Relaxed surfaces of Ge2AlAs (I-42d)

Miller indices refer to the conventional cell with roughly a = 5.7 Å, c = 11.4 Å. A slab's termination, or an adsorbate's site, needn't be the most stable one. Unless it was free, the lattice is the bulk crystal's, which may come from another functional.

A (001) slab (12 Al, 12 As and 24 Ge atoms), relaxed in r2SCAN with the first 24 atoms held:
48
Lattice="8.1291 0 0 0 8.1291 0 0 0 29.6687" pbc="T T F"
Ge 0.001 2.033 11.255
Ge 4.064 2.032 11.255
Ge -0.001 6.096 11.255
Ge 4.065 6.097 11.255
As 0 0 12.687
Al 4.065 0 12.687
Al 0 4.065 12.687
As 4.065 4.065 12.687
Ge 2.033 -0.001 14.119
Ge 6.096 0.001 14.119
Ge 2.032 4.065 14.119
Ge 6.097 4.064 14.119
As 2.032 2.032 15.55
Al 6.097 2.032 15.55
Al 2.032 6.097 15.55
As 6.097 6.097 15.55
Ge -0.001 2.032 16.982
Ge 4.065 2.033 16.982
Ge 0.001 6.097 16.982
Ge 4.064 6.096 16.982
Al 0 0 18.414
As 4.065 0 18.414
As 0 4.065 18.414
Al 4.065 4.065 18.414
As 4.087 0.564 6.862
As 8.108 3.501 6.863
Al 0.012 1.087 7.511
Al 4.055 2.978 7.51
Ge 2.141 0.101 8.321
Ge 5.999 0.086 8.348
Ge 1.927 3.965 8.32
Ge 6.195 3.98 8.347
As 2.032 6.097 9.696
Al 6.096 6.097 9.75
Al 2.032 2.033 9.892
As 6.097 2.033 9.92
Ge 2.069 0.024 19.848
Ge 6.134 4.085 19.847
Ge 6.075 0.047 19.874
Ge 2.011 4.109 19.874
Al 1.837 2.01 21.325
As 6.092 2.078 21.319
As 2.028 6.143 21.316
Al 5.901 6.074 21.32
Ge 3.912 3.101 22.096
Ge 7.977 7.164 22.092
Ge 8.057 1.381 22.819
Ge 3.994 5.449 22.818

A (100) slab (8 Al, 8 As and 16 Ge atoms), relaxed in r2SCAN:
32
Lattice="5.7481 0 0 0 11.4536 0 0 0 25.4162" pbc="T T F"
Ge 2.723 7.235 7.637
Ge 4.3 9.209 7.72
As 5.175 3.347 8.258
As 3.098 11.29 8.343
Al 3.364 5.056 8.616
Al 0.716 8.425 8.587
Ge 1.223 4.232 9.68
Ge 4.304 1.526 9.751
Ge 4.287 7.418 9.804
Ge 1.621 10.225 9.963
Al 2.759 2.871 11.159
As 0.081 5.84 11.187
Al 0.005 0.165 11.258
As 2.956 8.783 11.433
Ge 4.175 4.457 12.539
Ge 1.421 1.554 12.741
Ge 1.453 7.281 12.675
Ge 4.447 10.184 12.877
As 5.666 3.057 13.983
As 2.793 0.113 14.229
Al 2.869 5.891 14.158
Al 0.115 8.598 14.258
Ge 1.253 4.498 15.453
Ge 4.335 1.692 15.612
Ge 4.319 7.253 15.665
Ge 1.651 9.959 15.736
Al 2.158 2.698 16.829
Al 5.258 10.783 16.8
As 5.524 5.563 17.074
As 3.447 9.074 17.158
Ge 4.322 3.482 17.696
Ge 0.151 1.508 17.779

A (112) slab (8 Al, 8 As and 16 Ge atoms), relaxed in r2SCAN with the first 16 atoms held:
32
Lattice="7.0226 0 0 0 8.1291 0 0 0 24.6928" pbc="T T F"
Ge 4.661 0.001 10.276
Ge 1.15 2.032 10.276
Ge 4.662 4.064 10.275
Ge 1.15 6.097 10.275
Al 2.318 0 11.104
Al 5.829 2.032 11.104
As 2.318 4.065 11.104
As 5.829 6.097 11.104
Ge 2.309 -0.001 13.589
Ge 5.821 2.033 13.589
Ge 2.309 4.065 13.59
Ge 5.82 6.096 13.59
As 6.988 0 14.418
As 3.476 2.032 14.418
Al 6.988 4.065 14.418
Al 3.476 6.097 14.418
Ge 0.153 0.229 6.621
Ge 3.664 1.803 6.621
Ge 0.304 4.186 7.576
Ge 3.815 5.975 7.576
Al 4.882 3.756 7.726
Al 1.37 6.405 7.726
As 1.449 2.05 7.833
As 4.961 8.111 7.833
Ge 3.557 2.132 16.944
Ge 6.865 4.218 16.925
Ge 3.354 5.943 16.925
Ge 0.046 8.029 16.944
Al 1.099 2.143 17.239
Al 4.61 8.018 17.239
As 4.618 4.09 17.976
As 1.107 6.071 17.976

A (114) slab (10 Al, 10 As and 20 Ge atoms), relaxed in r2SCAN with the first 16 atoms held:
40
Lattice="8.1291 0 0 4.0645 9.9437 0 0 0 24.4545" pbc="T T F"
As 2.032 3.31 10.472
Al 6.097 3.31 10.472
Ge 6.097 5.796 10.472
Ge 10.161 5.797 10.471
As 4.065 6.621 11.642
Al 8.129 6.621 11.642
Ge 4.065 9.107 11.642
Ge 8.128 9.106 11.642
Ge 2.033 2.473 12.813
Ge 6.096 2.474 12.812
Al 6.097 9.931 12.812
As 10.161 9.931 12.812
Al 4.065 3.298 13.983
As 8.129 3.298 13.983
Ge 4.064 5.784 13.983
Ge 8.13 5.785 13.983
Ge 4.179 6.007 6.47
As 8.754 3.479 6.962
Al 3.083 3.943 7.397
Ge 8.346 5.733 7.678
Ge 6.402 9.079 7.701
As 6.048 6.569 8.132
Al 10.545 6.769 8.139
Ge 10.489 9.15 8.837
Al 0.494 0.153 9.175
Ge 4.069 2.496 9.237
Ge 8.173 2.617 9.219
As 8.208 9.923 9.312
Al 10.127 6.676 15.144
As 6.065 6.58 15.182
Ge 6.228 9.052 15.156
Ge 10.12 9.147 15.202
Al 0.1 0.201 15.898
Ge 4.064 2.224 16.275
Ge 8.324 2.622 16.416
As 8.142 9.725 16.531
Ge 3.104 5.362 16.901
Al 6.05 3.48 16.991
Ge 5.439 5.811 17.525
As 2.253 3.21 17.665
